Relaxed surfaces of Sb2TeSe2 (R-3m)

Miller indices refer to the conventional cell with roughly a = 4.2 Å, c = 30.7 Å. A slab's termination, or an adsorbate's site, needn't be the most stable one. Unless it was free, the lattice is the bulk crystal's, which may come from another functional.

A (0001) slab (4 Sb, 4 Se and 2 Te atoms), relaxed in r2SCAN+rVV10:
10
Lattice="4.115 0 0 -2.0575 3.5637 0 0 0 31.045" pbc="T T F"
Se 0 0 7.038
Sb 2.058 1.188 8.531
Te 0 2.376 10.593
Sb 0 0 12.645
Se 2.058 1.188 14.154
Se 0 2.376 16.891
Sb 0 0 18.4
Te 2.058 1.188 20.452
Sb 0 2.376 22.514
Se 0 0 24.007

A (0001) slab (6 Sb, 6 Se and 3 Te atoms), relaxed in r2SCAN+rVV10 with the first 5 atoms held:
15
Lattice="4.115 0 0 -2.0575 3.5637 0 0 0 40.6557" pbc="T T F"
Se 0 2.376 16.751
Sb 0 0 18.271
Te 2.058 1.188 20.328
Sb 0 2.376 22.385
Se 0 0 23.905
Se 0 0 6.9
Sb 2.058 1.188 8.392
Te 0 2.376 10.455
Sb 0 0 12.508
Se 2.058 1.188 14.017
Se 2.058 1.188 26.639
Sb 0 2.376 28.148
Te 0 0 30.201
Sb 2.058 1.188 32.263
Se 0 2.376 33.756
